Relaxed surfaces of SbCaLi (F-43m)

Miller indices refer to the conventional cell with roughly a = 6.7 Å. A slab's termination, or an adsorbate's site, needn't be the most stable one. Unless it was free, the lattice is the bulk crystal's, which may come from another functional.

A (110) slab (7 Ca, 7 Li and 7 Sb atoms), relaxed in r2SCAN+rVV10 with the first 9 atoms held:
21
Lattice="4.6971 0 0 0 6.6428 0 0 0 29.1114" pbc="T T F"
Sb 0 0 12.207
Li 2.349 1.661 12.207
Ca 0 3.321 12.207
Ca 2.349 0 14.556
Sb 2.349 3.321 14.556
Li 0 4.982 14.556
Sb 0 0 16.904
Li 2.349 1.661 16.904
Ca 0 3.321 16.904
Li 2.349 6.279 6.297
Sb 0 6.367 7.446
Ca 0 2.909 7.868
Ca 2.349 0.131 9.682
Sb 2.349 3.366 9.912
Li 0 5.04 9.893
Sb 2.349 3.366 19.2
Li 0 5.04 19.218
Ca 2.349 0.131 19.429
Ca 0 2.909 21.243
Sb 0 6.367 21.666
Li 2.349 6.279 22.815

A (111) slab (8 Ca, 8 Li and 8 Sb atoms), relaxed in r2SCAN+rVV10 with the first 10 atoms held:
24
Lattice="4.6971 0 0 0 8.1357 0 0 0 30.3608" pbc="T T F"
Li 0 0 12.304
Li 2.349 4.068 12.304
Sb 0 2.712 13.263
Sb 2.349 6.78 13.263
Ca 0 0 15.18
Ca 2.349 4.068 15.18
Li 0 2.712 16.139
Li 2.349 6.78 16.139
Sb 2.349 1.356 17.098
Sb 0 5.424 17.098
Ca 0 2.507 8.325
Li 0 5.72 8.318
Sb 2.349 4.176 9.31
Sb 0 8.042 9.602
Li 2.349 6.842 9.748
Ca 2.349 1.399 11.337
Ca 0 5.389 11.488
Ca 0 2.92 19.166
Ca 2.349 6.338 19.251
Li 2.349 1.177 19.748
Sb 0 8.047 20.935
Sb 2.349 3.819 21.107
Li 0 5.257 21.679
Ca 2.349 1.148 22.515

A (331) slab (20 Ca, 20 Li and 20 Sb atoms), relaxed in r2SCAN+rVV10 with the first 26 atoms held:
60
Lattice="9.3943 0 0 2.3486 10.2372 0 0 0 30.2596" pbc="T T F"
Ca 4.697 4.31 12.082
Ca 9.394 4.31 12.082
Li 2.349 2.694 12.463
Li 7.046 2.694 12.463
Sb 4.697 1.078 12.844
Sb 9.394 1.078 12.844
Ca 2.349 8.082 13.606
Ca 7.046 8.082 13.606
Li 4.697 6.466 13.987
Li 9.394 6.466 13.987
Sb 2.349 4.849 14.368
Sb 7.046 4.849 14.368
Ca 2.349 1.616 15.13
Ca 7.046 1.616 15.13
Li 0 0 15.511
Li 4.697 0 15.511
Sb 4.697 8.621 15.892
Sb 9.394 8.621 15.892
Ca 4.697 5.388 16.654
Ca 9.394 5.388 16.654
Li 2.349 3.772 17.035
Li 7.046 3.772 17.035
Sb 4.697 2.155 17.416
Sb 9.394 2.155 17.416
Ca 2.349 9.16 18.178
Ca 7.046 9.16 18.178
Li 9.459 9.741 7.129
Li 4.648 9.438 7.262
Ca 4.67 2.417 8.213
Sb 7.078 9.673 8.243
Sb 2.339 9.941 8.359
Li 9.381 2.561 8.697
Li 4.68 5.275 9.414
Ca 2.092 6.911 9.4
Ca 7.318 6.789 9.47
Sb 6.987 3.726 9.717
Sb 2.369 3.78 9.706
Ca 7.072 0.527 10.431
Ca 2.313 0.551 10.41
Li 2.377 9.208 11.025
Li 7.018 9.213 10.992
Sb 4.7 7.491 11.242
Sb 9.402 7.63 11.486
Li 4.704 7.538 18.546
Li 9.387 7.55 18.524
Sb 2.341 5.908 18.838
Sb 7.055 5.89 18.827
Li 4.7 1.164 19.922
Ca 2.078 2.619 19.875
Ca 7.316 2.626 19.871
Sb 4.742 9.458 20.497
Sb 9.343 9.482 20.494
Ca 4.705 5.888 20.905
Ca 9.393 6.084 20.976
Li 9.396 0.362 21.563
Sb 4.694 2.959 22.027
Sb 9.393 3.229 22.164
Ca 7.036 10.104 22.382
Li 2.362 3.199 23.239
Li 7.029 3.171 23.236

A (210) slab (20 Ca, 20 Li and 20 Sb atoms), relaxed in r2SCAN+rVV10 with the first 26 atoms held:
60
Lattice="8.1357 0 0 -2.7119 12.128 0 0 0 29.8737" pbc="T T F"
Li 0 1.819 11.966
Li 2.712 7.883 11.966
Sb 5.424 1.213 12.709
Ca 6.78 4.245 12.709
Sb 0 7.277 12.709
Ca 1.356 10.309 12.709
Li 4.068 3.638 13.451
Li -1.356 9.702 13.451
Ca 0 0 14.194
Sb 1.356 3.032 14.194
Ca 2.712 6.064 14.194
Sb 4.068 9.096 14.194
Li 0 5.458 14.937
Li 2.712 11.522 14.937
Ca 4.068 1.819 15.68
Sb 5.424 4.851 15.68
Ca -1.356 7.883 15.68
Sb 0 10.915 15.68
Li 1.356 1.213 16.422
Li 4.068 7.277 16.422
Sb 6.78 0.606 17.165
Ca 0 3.638 17.165
Sb 1.356 6.67 17.165
Ca 2.712 9.702 17.165
Li 5.424 3.032 17.908
Li 0 9.096 17.908
Li 6.703 2.266 7.42
Li 1.858 2.702 7.898
Li 4.329 8.746 7.919
Sb 4.223 1.582 8.162
Sb -1.445 7.569 8.214
Ca -0.097 10.363 8.532
Ca 5.21 4.695 8.599
Sb -0.099 3.517 9.595
Ca 1.269 6.618 9.713
Sb 2.607 9.626 9.795
Ca 6.758 0.332 9.937
Li 3.974 0.044 10.456
Li 6.696 6.155 10.567
Ca 2.731 2.629 11.045
Ca 5.41 8.696 11.053
Sb -1.319 11.591 11.243
Sb 4.049 5.534 11.307
Sb 2.763 2.491 18.53
Sb 5.473 8.536 18.676
Ca 4.246 5.593 18.847
Ca -1.236 11.665 18.803
Li 1.463 4.863 19.312
Li 4.171 10.862 19.422
Ca 5.261 1.007 19.923
Sb 1.323 10.212 20.097
Sb 6.808 4.053 20.249
Ca -0.022 7.191 20.169
Ca 1.421 2.749 21.27
Ca 3.685 8.689 21.354
Sb 2.499 5.814 21.666
Sb 5.188 12.059 21.703
Li 4.98 5.039 21.961
Li -0.555 10.886 21.952
Li 6.751 2.233 22.44
